Relaxed point defects in In2TeO6 (P42/mnm)

Each is one defect in a periodic cell, named by the atoms that it adds and removes. Nearby atoms may have rearranged, and its site needn't be the most stable one. Unless it was free, the lattice is the bulk crystal's, which may come from another functional.

One O vacancy (In16O47Te8, charge +2), loosely relaxed in r2SCAN:
71
Lattice="9.611 0 0 0 9.611 0 0 0 9.6313" pbc="T T T"
O 6.144 1.358 0
O 3.424 3.412 0.001
O 8.177 3.468 0.002
Te 4.802 4.8 0.001
Te 9.589 4.777 0.002
O 1.353 6.147 0
O 6.15 6.16 0.001
O 8.129 8.126 0
O 3.474 8.171 0.002
Te 9.42 9.417 -0.001
Te 4.778 9.589 0.001
O 3.794 0.857 1.428
O 8.809 0.951 1.384
O 0.861 3.798 1.429
O 0.953 8.808 1.385
O 5.662 3.893 1.462
O 3.885 5.652 1.462
O 8.735 5.693 1.465
O 5.697 8.74 1.465
In 7.185 2.414 1.597
In 7.129 7.13 1.638
In 2.416 7.183 1.596
In 2.555 2.555 1.692
In 0.03 0.029 3.236
In 4.838 4.837 3.25
In 9.606 4.792 3.231
In 4.791 9.606 3.231
O 1.54 1.541 3.317
O 6.319 1.491 3.349
O 1.488 6.323 3.349
O 8.125 8.123 3.318
O 3.346 3.342 3.424
O 8.113 3.274 3.351
O 6.322 6.325 3.395
O 3.278 8.11 3.351
O 3.758 1.038 4.818
O 8.592 1.037 4.817
Te 2.408 2.406 4.816
Te 7.211 2.393 4.817
O 1.042 3.759 4.816
O 5.867 3.765 4.817
O 3.763 5.863 4.817
O 8.592 5.871 4.817
Te 2.394 7.21 4.817
Te 7.248 7.248 4.818
O 1.041 8.594 4.817
O 5.874 8.594 4.816
O 3.345 3.341 6.209
O 6.321 6.323 6.238
O 1.54 1.541 6.316
O 6.322 1.49 6.285
O 8.114 3.275 6.281
O 1.49 6.321 6.284
O 3.278 8.11 6.282
O 8.126 8.121 6.317
In 0.03 0.029 6.398
In 4.838 4.836 6.384
In 9.607 4.791 6.402
In 4.793 9.606 6.402
In 2.556 2.553 7.942
In 7.186 2.415 8.037
In 7.129 7.128 7.995
In 2.418 7.184 8.037
O 3.795 0.856 8.205
O 8.809 0.951 8.248
O 0.861 3.797 8.206
O 5.662 3.893 8.172
O 3.887 5.652 8.172
O 8.735 5.691 8.168
O 5.696 8.738 8.168
O 0.955 8.807 8.248

One O vacancy (In16O47Te8, charge +1, atomic moments summing to 0.8 μB), loosely relaxed in r2SCAN:
71
Lattice="9.611 0 0 0 9.611 0 0 0 9.6313" pbc="T T T"
O 6.096 1.384 0
O 3.438 3.429 0.002
O 8.188 3.455 0.002
Te 4.825 4.823 0.001
Te 9.592 4.769 0.001
O 1.38 6.1 0.001
O 6.179 6.184 0.001
O 3.461 8.182 0
O 8.225 8.221 0.001
Te 4.77 9.592 0.001
Te 9.555 9.555 0.002
O 3.786 0.85 1.435
O 0.854 3.791 1.437
O 8.716 0.916 1.48
O 5.681 3.905 1.458
O 3.901 5.675 1.458
O 8.741 5.692 1.462
O 0.928 8.724 1.477
O 5.695 8.745 1.462
In 7.185 2.394 1.598
In 2.397 7.184 1.598
In 7.199 7.2 1.611
In 2.532 2.532 1.674
In 0.023 0.019 3.235
In 4.844 4.841 3.239
In 9.598 4.786 3.231
In 4.785 9.599 3.231
O 1.541 1.539 3.329
O 8.122 8.117 3.347
O 6.282 1.51 3.359
O 3.345 3.338 3.409
O 8.087 3.293 3.357
O 1.503 6.29 3.359
O 6.331 6.333 3.364
O 3.295 8.085 3.358
O 3.755 1.033 4.818
O 8.578 1.047 4.815
Te 2.413 2.411 4.817
Te 7.195 2.398 4.817
O 1.04 3.758 4.815
O 5.855 3.782 4.818
O 3.778 5.85 4.815
O 8.58 5.853 4.818
Te 2.399 7.194 4.817
Te 7.235 7.234 4.816
O 1.052 8.581 4.818
O 5.858 8.583 4.815
O 3.344 3.339 6.225
O 1.538 1.542 6.305
O 6.288 1.505 6.274
O 8.089 3.291 6.275
O 1.507 6.285 6.274
O 6.331 6.334 6.269
O 3.297 8.082 6.276
O 8.121 8.118 6.286
In 0.02 0.022 6.399
In 4.842 4.844 6.395
In 9.6 4.784 6.402
In 4.788 9.596 6.402
In 7.185 2.397 8.035
In 2.534 2.531 7.96
In 2.396 7.185 8.035
In 7.201 7.199 8.022
O 3.789 0.849 8.197
O 8.721 0.924 8.157
O 0.855 3.789 8.198
O 5.681 3.905 8.175
O 3.901 5.674 8.176
O 8.741 5.691 8.171
O 0.92 8.718 8.155
O 5.697 8.743 8.171

One Te vacancy (In16O48Te7, charge -6), loosely relaxed in r2SCAN:
71
Lattice="9.611 0 0 0 9.611 0 0 0 9.6313" pbc="T T T"
Te 4.803 0.003 0
O 1.449 1.45 0.001
O 3.472 3.474 -0.001
Te 4.807 4.81 -0.001
O 1.414 6.079 0
O 3.529 8.2 0.003
O 3.928 0.889 1.486
O 0.885 3.929 1.482
O 5.715 3.901 1.472
O 3.898 5.716 1.474
O 8.72 5.681 1.483
O 5.684 8.726 1.482
In 2.299 2.3 1.564
In 7.239 2.374 1.59
In 2.374 7.237 1.6
In 7.322 7.321 1.564
O 8.604 1.001 1.727
O 0.988 8.589 1.72
In 0.005 9.608 3.112
In 4.808 0.001 3.225
In 0.001 4.806 3.223
In 4.806 4.808 3.203
O 3.292 3.296 3.335
O 6.317 6.321 3.332
O 1.522 1.524 3.415
O 6.19 1.601 3.4
O 8.014 3.421 3.4
O 1.602 6.186 3.406
O 3.422 8.015 3.403
O 8.087 8.093 3.418
O 3.76 1.024 4.814
O 8.53 1.084 4.814
Te 2.42 2.422 4.816
Te 7.188 2.425 4.813
O 1.022 3.761 4.816
O 5.802 3.814 4.812
O 3.814 5.803 4.817
O 8.588 5.851 4.812
Te 2.425 7.189 4.816
Te 7.19 7.192 4.814
O 1.083 8.53 4.816
O 5.849 8.59 4.817
O 1.522 1.523 6.215
O 6.185 1.602 6.224
O 8.014 3.424 6.226
O 1.6 6.191 6.229
O 3.42 8.015 6.23
O 8.091 8.09 6.211
O 3.294 3.294 6.296
O 6.319 6.319 6.296
In 4.804 0.003 6.406
In -0.001 4.81 6.405
In 4.807 4.807 6.425
In 9.607 0.006 6.519
O 8.591 0.994 7.91
O 1.001 8.608 7.904
In 7.235 2.376 8.029
In 2.372 7.24 8.039
O 3.925 0.888 8.147
In 2.296 2.301 8.067
O 0.887 3.931 8.145
O 8.722 5.686 8.146
In 7.316 7.323 8.064
O 5.678 8.724 8.147
O 5.714 3.901 8.156
O 3.898 5.716 8.157
O 6.076 1.417 9.629
O 8.198 3.532 9.627
Te 9.609 4.808 9.629
O 6.141 6.146 9.63
O 8.167 8.166 9.628

One Te vacancy (In16O48Te7, charge -5, atomic moments summing to 0.8 μB), loosely relaxed in r2SCAN:
71
Lattice="9.611 0 0 0 9.611 0 0 0 9.6313" pbc="T T T"
Te 4.802 0.004 0
O 1.434 1.435 0.001
O 3.468 3.471 -0.001
Te 4.809 4.812 -0.001
O 1.416 6.078 0
O 6.15 6.153 -0.001
O 3.529 8.199 0.002
O 3.913 0.879 1.481
O 0.875 3.917 1.479
O 5.715 3.904 1.469
O 3.903 5.716 1.47
O 8.73 5.699 1.476
O 5.699 8.736 1.476
In 2.316 2.32 1.566
In 7.238 2.373 1.592
In 2.374 7.236 1.597
In 7.304 7.306 1.566
O 8.617 0.981 1.68
O 0.971 8.607 1.673
In 0.004 -0.001 3.116
In 4.807 0.001 3.225
In 4.807 4.807 3.205
In 9.61 4.807 3.224
O 3.293 3.296 3.338
O 6.318 6.32 3.334
O 1.521 1.521 3.405
O 6.207 1.587 3.395
O 8.028 3.403 3.394
O 1.587 6.204 3.397
O 3.402 8.029 3.395
O 8.089 8.093 3.408
O 3.761 1.027 4.814
O 8.535 1.076 4.815
Te 2.416 2.419 4.815
Te 7.192 2.42 4.814
O 1.025 3.763 4.815
O 5.809 3.807 4.814
O 3.806 5.81 4.815
O 8.583 5.848 4.814
Te 2.419 7.193 4.816
Te 7.192 7.194 4.814
O 1.075 8.536 4.814
O 5.846 8.585 4.816
O 1.52 1.522 6.225
O 6.203 1.588 6.233
O 8.028 3.404 6.235
O 1.586 6.207 6.235
O 3.402 8.028 6.236
O 8.09 8.09 6.221
O 3.294 3.294 6.293
O 6.317 6.318 6.293
In 4.805 0.001 6.405
In 0 4.808 6.405
In 4.806 4.806 6.424
In 9.607 0.004 6.513
O 0.982 8.621 7.949
O 8.609 0.977 7.958
In 7.234 2.376 8.033
In 2.372 7.239 8.038
In 2.315 2.318 8.065
In 7.297 7.302 8.062
O 3.912 0.878 8.151
O 0.877 3.917 8.15
O 5.714 3.905 8.16
O 3.903 5.716 8.161
O 8.732 5.7 8.152
O 5.694 8.733 8.154
O 6.075 1.419 9.63
O 8.196 3.532 9.629
Te 9.61 4.807 9.629
O 8.188 8.19 9.626

One In vacancy (In15O48Te8, charge -3), loosely relaxed in r2SCAN:
71
Lattice="9.611 0 0 0 9.611 0 0 0 9.6313" pbc="T T T"
Te 4.806 0 0.005
O 3.431 3.43 0.033
Te 0 4.806 0.004
Te 4.806 4.805 0.027
O 6.181 6.18 0.034
O 8.692 0.916 1.302
O 0.918 8.693 1.303
O 3.887 0.867 1.457
O 0.868 3.888 1.457
O 5.714 3.896 1.457
O 3.896 5.714 1.458
O 8.745 5.724 1.457
O 5.724 8.745 1.458
In 2.29 2.291 1.63
In 7.261 2.35 1.618
In 2.349 7.261 1.619
In 7.322 7.322 1.629
In 4.805 0.001 3.235
In 0 4.805 3.235
In 4.806 4.806 3.215
O 3.299 3.299 3.337
O 6.314 6.311 3.335
O 1.491 1.492 3.413
O 6.233 1.579 3.359
O 8.032 3.378 3.36
O 1.579 6.232 3.359
O 3.377 8.033 3.359
O 8.119 8.12 3.412
O 3.776 1.023 4.83
O 8.487 1.123 4.841
Te 2.38 2.379 4.787
Te 7.187 2.424 4.832
O 1.022 3.774 4.83
O 5.819 3.792 4.825
O 3.795 5.82 4.826
O 8.59 5.836 4.83
Te 2.425 7.186 4.832
Te 7.233 7.231 4.787
O 1.123 8.483 4.843
O 5.835 8.586 4.829
In 0 -0.001 6.209
O 1.517 1.515 6.282
O 6.225 1.581 6.31
O 3.294 3.294 6.259
O 8.03 3.386 6.31
O 1.585 6.221 6.31
O 6.318 6.314 6.257
O 3.387 8.03 6.31
O 8.094 8.095 6.282
In 4.807 -0.001 6.408
In 0.001 4.805 6.409
In 4.806 4.804 6.416
In 2.421 2.42 8.031
In 7.235 2.378 8.048
In 2.378 7.234 8.049
In 7.19 7.189 8.031
O 8.728 0.883 8.082
O 0.884 8.728 8.082
O 3.895 0.874 8.177
O 0.876 3.894 8.177
O 5.7 3.912 8.19
O 3.914 5.699 8.189
O 8.736 5.715 8.176
O 5.716 8.735 8.177
Te 0 -0.001 9.601
O 1.383 1.383 9.563
O 6.122 1.4 9.628
O 8.212 3.489 9.629
O 1.4 6.122 9.628
O 3.489 8.211 9.629
O 8.229 8.227 9.561

One In vacancy (In15O48Te8, charge -2, atomic moments summing to 0.9 μB), loosely relaxed in r2SCAN:
71
Lattice="9.611 0 0 0 9.611 0 0 0 9.6313" pbc="T T T"
O 3.432 3.431 0.034
Te 0.002 4.803 0.005
Te 4.805 4.806 0.027
O 6.18 6.18 0.034
Te 4.808 9.609 0.004
O 8.694 0.914 1.305
O 0.912 8.696 1.306
O 3.887 0.867 1.457
O 0.869 3.886 1.46
O 5.713 3.898 1.461
O 3.898 5.713 1.462
O 8.745 5.724 1.457
O 5.726 8.743 1.459
In 2.313 2.311 1.631
In 7.252 2.36 1.613
In 2.362 7.249 1.613
In 7.3 7.299 1.63
In 4.806 0.001 3.231
In 4.806 4.805 3.214
In 9.61 4.806 3.231
O 3.296 3.296 3.345
O 6.317 6.314 3.343
O 1.486 1.48 3.421
O 6.24 1.573 3.36
O 8.038 3.372 3.36
O 1.573 6.24 3.36
O 3.37 8.04 3.36
O 8.129 8.125 3.42
O 3.772 1.023 4.828
O 8.494 1.117 4.818
Te 2.385 2.384 4.801
Te 7.182 2.429 4.826
O 1.024 3.77 4.824
O 5.818 3.793 4.825
O 3.794 5.819 4.826
O 8.59 5.84 4.827
Te 2.43 7.181 4.826
Te 7.227 7.226 4.799
O 1.115 8.494 4.814
O 5.839 8.586 4.824
In 9.609 0.001 6.215
O 1.513 1.514 6.285
O 6.239 1.57 6.299
O 3.294 3.296 6.264
O 8.042 3.372 6.299
O 1.568 6.241 6.298
O 6.316 6.315 6.262
O 3.368 8.046 6.298
O 8.096 8.098 6.284
In 0.002 4.803 6.41
In 4.806 4.805 6.421
In 4.81 9.609 6.41
In 2.424 2.419 8.037
In 7.227 2.385 8.048
In 2.382 7.23 8.048
In 7.191 7.186 8.037
O 8.724 0.887 8.082
O 0.884 8.727 8.083
O 3.897 0.873 8.177
O 0.877 3.891 8.178
O 5.698 3.913 8.19
O 3.912 5.699 8.19
O 8.738 5.714 8.177
O 5.72 8.734 8.178
Te 9.607 0.004 9.585
O 1.38 1.375 9.579
O 6.128 1.396 9.63
O 8.215 3.483 9.63
O 1.396 6.128 9.629
O 3.484 8.214 9.63
O 8.237 8.23 9.578

One interstitial O atom (In16O49Te8, charge -2), loosely relaxed in r2SCAN:
73
Lattice="9.611 0 0 0 9.611 0 0 0 9.6313" pbc="T T T"
O 3.356 3.498 0.026
Te 0.047 4.793 0.02
Te 4.759 4.812 0.018
O 1.45 6.106 0.027
O 4.291 1.242 1.247
O 0.511 8.36 1.247
O 8.792 0.915 1.422
O 0.894 3.819 1.448
O 3.911 5.785 1.447
O 5.627 8.693 1.424
O 5.677 3.912 1.455
O 8.739 5.693 1.455
In 7.169 2.353 1.554
In 7.248 7.254 1.554
In 2.355 2.117 1.652
In 2.448 7.488 1.654
O 2.401 9.607 2.383
In 4.523 0.045 3.115
In 0.282 9.561 3.114
In 0.047 4.765 3.212
In 4.759 4.84 3.213
O 6.227 1.504 3.32
O 3.318 3.221 3.343
O 8.099 3.272 3.313
O 6.319 6.332 3.311
O 1.488 6.382 3.344
O 8.191 8.099 3.32
O 1.158 1.885 3.521
O 3.647 7.721 3.52
O 8.514 0.951 4.738
Te 7.199 2.353 4.748
Te 7.218 7.249 4.748
O 5.904 8.651 4.739
O 3.637 1.009 4.835
O 5.868 3.773 4.781
O 8.55 5.83 4.782
O 1.169 8.596 4.834
Te 2.359 2.481 4.851
O 1.152 3.999 4.906
O 3.653 5.605 4.905
Te 2.448 7.124 4.851
O 6.295 1.532 6.24
O 8.131 3.277 6.2
O 6.286 6.325 6.2
O 8.123 8.071 6.239
In 9.609 0.002 6.322
O 1.43 1.602 6.3
O 3.346 3.24 6.318
O 1.46 6.363 6.318
O 3.377 8.001 6.3
In 4.808 9.599 6.322
In 4.854 4.745 6.422
In 9.563 4.858 6.423
In 7.264 2.446 7.978
In 7.153 7.158 7.977
O 8.773 0.942 8.081
O 4.008 0.968 8.097
In 2.41 2.399 8.074
In 2.397 7.204 8.075
O 0.797 8.633 8.097
O 5.647 8.663 8.082
O 0.865 3.886 8.159
O 5.683 3.877 8.201
O 3.94 5.717 8.157
O 8.735 5.727 8.2
Te 4.885 0.041 9.547
O 6.404 1.245 9.494
O 8.01 8.362 9.493
Te 9.532 9.563 9.548
O 1.391 1.231 9.562
O 8.236 3.462 9.617
O 6.18 6.143 9.617
O 3.414 8.373 9.565

One interstitial O atom (In16O49Te8, charge -1, atomic moments summing to 0.9 μB), loosely relaxed in r2SCAN:
73
Lattice="9.611 0 0 0 9.611 0 0 0 9.6313" pbc="T T T"
O 3.354 3.496 0.019
Te 0.036 4.806 0.009
Te 4.759 4.807 0.006
O 1.411 6.153 0.037
O 4.266 1.238 1.219
O 8.742 0.933 1.422
O 8.717 5.692 1.449
O 3.907 5.768 1.442
O 0.643 8.522 1.387
O 5.647 8.695 1.418
In 7.174 2.404 1.548
O 0.882 3.852 1.451
O 5.668 3.918 1.456
In 2.36 2.249 1.627
In 7.197 7.203 1.561
In 2.478 7.431 1.628
O 2.752 0.105 2.215
In 4.694 0.027 3.162
In 0.028 4.791 3.211
In 4.734 4.832 3.217
In 0.02 9.606 3.18
O 6.259 1.515 3.317
O 3.303 3.219 3.345
O 8.116 3.26 3.328
O 6.278 6.325 3.334
O 1.482 6.371 3.329
O 8.129 8.069 3.324
O 1.227 1.733 3.467
O 3.585 7.777 3.493
O 3.654 0.984 4.818
O 8.493 0.958 4.793
Te 2.358 2.426 4.836
Te 7.189 2.379 4.768
O 5.86 3.786 4.776
O 8.529 5.806 4.783
Te 2.42 7.137 4.831
Te 7.198 7.212 4.775
O 1.162 8.637 4.752
O 5.902 8.637 4.769
O 1.118 3.917 4.868
O 3.638 5.63 4.899
O 6.268 1.545 6.238
O 8.119 3.279 6.219
O 6.272 6.323 6.228
O 8.138 8.051 6.236
O 1.431 1.568 6.297
O 3.332 3.224 6.294
O 1.412 6.387 6.286
O 3.34 8.013 6.288
In 4.789 9.594 6.336
In 4.834 4.74 6.417
In 9.577 4.826 6.411
In 0.023 9.576 6.353
In 7.253 2.425 7.983
In 7.188 7.167 7.993
O 3.993 0.943 8.097
O 8.76 0.91 8.104
In 2.41 2.391 8.061
In 2.388 7.182 8.056
O 0.831 8.647 8.147
O 5.698 8.681 8.081
O 0.893 3.909 8.163
O 5.674 3.87 8.198
O 3.914 5.694 8.151
O 8.738 5.72 8.182
Te 4.888 0.021 9.536
O 6.374 1.263 9.514
O 3.446 8.328 9.547
O 1.385 1.272 9.595
O 8.243 3.463 9.602
O 6.164 6.147 9.602
O 8.103 8.305 9.558
Te 9.554 9.583 9.584

One interstitial Te atom (In16O48Te9, charge +6), loosely relaxed in r2SCAN:
73
Lattice="9.611 0 0 0 9.611 0 0 0 9.6313" pbc="T T T"
O 1.281 6.193 0.021
O 8.244 8.083 0.004
O 1.255 1.479 0.076
O 5.898 1.499 0.239
O 3.309 3.204 0.284
O 8.613 0.755 1.441
O 8.637 5.508 1.421
O 3.803 5.673 1.42
O 5.609 8.742 1.437
O 0.895 8.771 1.446
O 3.539 0.888 1.549
Te 2.102 2.34 1.534
O 0.846 3.768 1.492
O 5.801 4.073 1.475
In 7.721 2.581 1.562
In 2.307 7.231 1.589
In 7.218 7.17 1.597
In 4.96 2.324 2.145
O 3.196 3.206 3.034
O 1.347 1.572 3.133
In 9.574 4.869 3.249
In 9.501 9.525 3.243
O 6.349 1.385 3.306
In 4.659 5.161 3.274
In 4.909 9.178 3.331
O 8.15 3.271 3.423
O 1.386 6.367 3.35
O 6.152 6.548 3.36
O 3.344 7.866 3.367
O 8.126 7.982 3.367
O 3.696 1.01 4.609
O 5.714 3.71 4.608
O 8.49 1.003 4.828
Te 2.36 2.351 4.824
Te 7.155 2.392 4.838
O 1.101 3.756 4.752
O 8.414 5.705 4.797
Te 2.29 7.187 4.848
O 1.09 8.686 4.785
O 3.54 5.691 4.914
Te 7.213 7.18 4.868
O 5.969 8.65 4.987
O 1.457 1.488 6.243
O 3.355 3.174 6.221
O 6.144 1.575 6.262
O 8 3.282 6.294
O 6.225 6.295 6.269
O 1.323 6.376 6.279
O 8.191 7.985 6.29
O 3.281 8.051 6.26
In 4.68 0.034 6.399
In 4.81 4.722 6.386
In 9.539 4.757 6.37
In 9.561 9.593 6.413
In 7.07 2.303 8.049
In 2.381 2.43 7.994
In 2.34 7.178 8.01
In 7.149 7.227 7.993
O 0.965 3.975 8.137
O 8.635 5.681 8.107
O 8.6 0.817 8.229
O 3.793 0.875 8.188
O 3.751 5.558 8.189
O 0.931 8.8 8.2
O 5.755 8.856 8.161
O 5.574 3.842 8.259
O 8.326 3.384 9.446
Te 9.566 4.859 9.504
Te 4.803 4.925 9.619
O 6.095 6.275 9.611
O 3.426 8.182 9.612
Te 9.502 9.484 9.625
Te 4.732 9.551 9.573

One interstitial Te atom (In16O48Te9, charge +4), loosely relaxed in r2SCAN:
73
Lattice="9.611 0 0 0 9.611 0 0 0 9.6313" pbc="T T T"
O 3.552 3.373 0.138
O 1.282 6.173 0.061
O 8.224 8.19 0.113
O 6.014 1.437 0.213
O 3.882 5.712 1.441
O 5.742 8.614 1.424
O 0.961 8.848 1.401
O 3.758 0.547 1.486
O 9.109 1.151 1.487
O 0.748 3.784 1.478
O 5.785 4.028 1.498
O 8.641 5.558 1.451
Te 1.518 2.039 1.579
In 7.463 2.551 1.585
In 7.158 7.059 1.617
In 2.37 7.224 1.59
In 4.524 2.395 1.847
O 6.161 1.586 3.193
O 3.253 3.268 3.309
In 9.567 4.87 3.292
In 4.653 5.041 3.299
O 1.409 6.366 3.34
O 8.076 7.983 3.333
In 4.891 9.306 3.254
In 9.488 9.448 3.278
O 8.148 3.267 3.409
O 6.193 6.413 3.411
O 3.309 7.96 3.379
O 1.194 1.555 3.493
O 3.654 0.969 4.688
O 5.81 3.82 4.723
O 8.354 0.941 4.768
Te 7.113 2.411 4.805
O 1.113 3.825 4.813
O 8.457 5.759 4.845
Te 2.314 7.193 4.848
O 1.048 8.638 4.813
Te 2.394 2.402 4.857
O 3.607 5.77 4.92
Te 7.189 7.19 4.87
O 5.906 8.632 4.91
O 6.128 1.576 6.238
O 1.476 1.561 6.312
O 3.391 3.223 6.263
O 8.056 3.212 6.276
O 1.359 6.338 6.266
O 6.246 6.346 6.299
O 3.254 8.072 6.276
O 8.157 8.06 6.266
In 4.674 0.025 6.39
In 9.559 0.068 6.366
In 9.563 4.727 6.398
In 4.839 4.781 6.4
In 7.067 2.327 8.03
In 2.527 2.491 8.044
In 2.338 7.132 8.001
In 7.204 7.242 8.01
O 3.797 5.598 8.146
O 8.664 5.708 8.127
O 0.837 8.653 8.097
O 5.773 8.792 8.135
O 3.878 0.844 8.239
O 8.512 0.752 8.182
O 5.694 3.928 8.194
O 0.954 3.962 8.194
O 1.2 1.379 9.348
O 8.271 3.393 9.499
Te 9.541 4.843 9.545
Te 9.555 9.483 9.511
Te 4.786 4.885 9.59
O 6.132 6.215 9.578
O 3.464 8.09 9.562
Te 4.797 9.453 9.609

One interstitial Te atom (In16O48Te9, charge +5, atomic moments summing to 0.9 μB), loosely relaxed in r2SCAN:
73
Lattice="9.611 0 0 0 9.611 0 0 0 9.6313" pbc="T T T"
O 1.29 6.187 0.014
O 8.227 8.099 0.001
O 5.959 1.466 0.22
O 3.383 3.266 0.234
O 8.661 0.789 1.442
O 8.647 5.557 1.425
O 3.82 5.678 1.438
O 5.68 8.669 1.419
O 0.895 8.767 1.432
O 3.684 0.713 1.518
Te 2.014 2.359 1.519
O 0.802 3.822 1.47
O 5.794 4.038 1.487
In 7.637 2.55 1.554
In 7.208 7.147 1.599
In 2.319 7.222 1.587
In 4.861 2.315 2.113
O 1.321 1.588 3.237
O 3.236 3.268 3.166
In 9.51 9.523 3.237
O 6.313 1.426 3.29
In 9.552 4.876 3.261
In 4.659 5.122 3.292
In 4.898 9.195 3.287
O 8.134 3.284 3.406
O 1.408 6.344 3.351
O 6.197 6.467 3.374
O 3.307 7.91 3.369
O 8.094 8.011 3.364
O 3.693 1.008 4.628
O 5.749 3.736 4.668
O 8.475 1.003 4.808
Te 2.365 2.373 4.826
Te 7.156 2.399 4.832
O 1.089 3.779 4.764
O 8.455 5.746 4.826
Te 2.291 7.192 4.849
O 1.053 8.659 4.793
O 3.579 5.741 4.932
Te 7.208 7.188 4.866
O 5.914 8.618 4.96
O 3.35 3.203 6.231
O 1.462 1.503 6.257
O 6.165 1.557 6.254
O 8.02 3.269 6.295
O 6.242 6.293 6.271
O 1.347 6.361 6.284
O 8.149 8.034 6.289
O 3.251 8.085 6.26
In 4.678 0.037 6.389
In 9.551 0.005 6.405
In 4.812 4.746 6.398
In 9.565 4.745 6.377
In 7.071 2.316 8.047
In 2.417 2.432 7.992
In 2.348 7.189 8.008
In 7.141 7.215 7.996
O 8.64 5.694 8.093
O 5.73 8.812 8.146
O 8.587 0.82 8.215
O 3.822 0.866 8.207
O 5.581 3.84 8.237
O 0.95 3.959 8.159
O 3.767 5.579 8.175
O 0.909 8.781 8.179
O 8.29 3.412 9.464
Te 9.547 4.872 9.506
O 1.217 1.474 9.625
Te 4.778 4.892 9.618
O 6.113 6.212 9.607
O 3.432 8.15 9.602
Te 4.752 9.517 9.598
Te 9.499 9.485 9.608

One interstitial In atom (In17O48Te8, charge +3), loosely relaxed in r2SCAN:
73
Lattice="9.611 0 0 0 9.611 0 0 0 9.6313" pbc="T T T"
O 8.183 3.471 0.018
O 6.229 6.157 0.018
O 1.46 1.222 0.197
O 3.34 8.406 0.197
O 8.689 0.91 1.446
O 5.633 3.866 1.424
O 0.862 3.984 1.444
O 3.939 5.648 1.443
O 8.776 5.762 1.423
O 5.722 8.722 1.446
O 4.096 1.107 1.482
O 0.702 8.523 1.482
In 7.176 2.435 1.591
In 2.569 2.865 1.573
In 2.23 6.764 1.572
In 7.234 7.193 1.592
In 2.398 0.01 1.885
O 1.556 1.478 3.23
In 4.874 4.84 3.233
In 9.536 4.789 3.234
O 3.24 8.154 3.228
In 9.337 0.106 3.291
In 5.069 9.528 3.29
O 6.432 1.469 3.378
O 8.05 3.332 3.355
O 3.301 3.399 3.418
O 1.494 6.235 3.418
O 6.359 6.297 3.355
O 7.976 8.163 3.377
O 3.809 1.048 4.717
O 0.989 8.585 4.716
Te 2.428 2.389 4.817
Te 7.197 2.46 4.849
O 0.992 3.66 4.777
O 5.782 3.748 4.817
O 8.627 5.883 4.817
O 3.804 5.971 4.776
Te 2.37 7.243 4.816
Te 7.212 7.171 4.849
O 8.621 1.15 4.918
O 5.787 8.481 4.916
O 1.584 1.418 6.252
O 6.319 1.513 6.275
O 3.269 3.298 6.276
O 8.069 3.387 6.271
O 6.342 6.243 6.271
O 1.53 6.333 6.277
O 8.09 8.119 6.274
O 3.215 8.214 6.251
In 4.773 0.056 6.403
In 0.052 4.796 6.39
In 4.747 4.836 6.389
In 0.028 9.573 6.404
In 2.361 2.348 8.038
In 7.223 2.448 8.007
In 7.188 7.181 8.007
In 2.441 7.282 8.038
O 5.696 3.931 8.125
O 8.715 5.7 8.125
O 3.928 0.915 8.204
O 8.795 0.987 8.159
O 0.818 3.799 8.179
O 3.983 5.831 8.178
O 5.617 8.643 8.159
O 0.87 8.71 8.206
O 3.427 3.534 9.477
O 1.373 6.096 9.477
Te 4.898 0.024 9.604
O 6.259 1.341 9.586
Te 4.864 4.834 9.574
Te 9.547 4.795 9.574
O 8.147 8.292 9.587
Te 9.512 9.606 9.604

One interstitial In atom (In17O48Te8, charge +1), loosely relaxed in r2SCAN:
73
Lattice="9.611 0 0 0 9.611 0 0 0 9.6313" pbc="T T T"
In 2.666 0.015 0.004
O 3.58 3.328 -0.001
O 3.349 7.744 -0.001
O 5.82 4.019 1.448
O 0.956 8.825 1.368
O 8.608 0.845 1.504
O 0.961 4.024 1.472
O 3.827 5.512 1.487
O 8.588 5.546 1.465
O 3.728 0.899 1.599
In 2.303 6.964 1.635
In 7.24 7.12 1.645
In 7.255 2.497 1.655
In 2.463 2.591 1.672
O 6.087 8.88 1.661
In 0.031 0.014 3.236
In 4.759 0.022 3.235
In 4.846 4.815 3.25
In 9.58 4.799 3.256
O 3.323 8.028 3.31
O 1.418 1.624 3.352
O 6.232 1.597 3.354
O 8.184 3.224 3.394
O 3.356 3.315 3.426
O 1.403 6.361 3.407
O 6.261 6.387 3.381
O 8.239 8.014 3.368
O 8.485 0.943 4.815
O 3.661 0.983 4.814
Te 2.378 2.421 4.814
Te 7.191 2.375 4.814
O 1.091 3.852 4.815
O 5.946 3.851 4.814
O 3.716 5.815 4.815
O 8.469 5.76 4.814
Te 2.422 7.231 4.814
Te 7.231 7.243 4.814
O 1.143 8.67 4.813
O 5.914 8.661 4.815
O 8.185 3.224 6.233
O 3.358 3.311 6.204
O 1.403 6.362 6.222
O 6.262 6.385 6.248
O 1.422 1.621 6.279
O 6.231 1.598 6.275
O 3.323 8.03 6.318
O 8.241 8.012 6.26
In 0.032 0.013 6.392
In 4.758 0.024 6.392
In 4.847 4.814 6.379
In 9.58 4.799 6.372
O 3.732 0.896 8.035
In 7.257 2.497 7.973
In 2.464 2.588 7.959
In 2.305 6.967 7.993
In 7.241 7.121 7.983
O 6.09 8.883 7.965
O 8.609 0.844 8.124
O 3.827 5.51 8.142
O 0.96 4.021 8.156
O 5.819 4.016 8.181
O 8.587 5.544 8.163
O 0.958 8.826 8.262
Te 9.412 0.035 9.63
O 1.21 1.508 9.63
O 6.341 1.527 9.629
O 8.38 3.293 9.63
Te 4.83 4.806 9.63
Te 9.566 4.762 9.63
O 1.122 6.242 9.628
O 6.031 6.33 9.629
O 8.222 8.174 9.629
Te 5.389 9.539 9.627
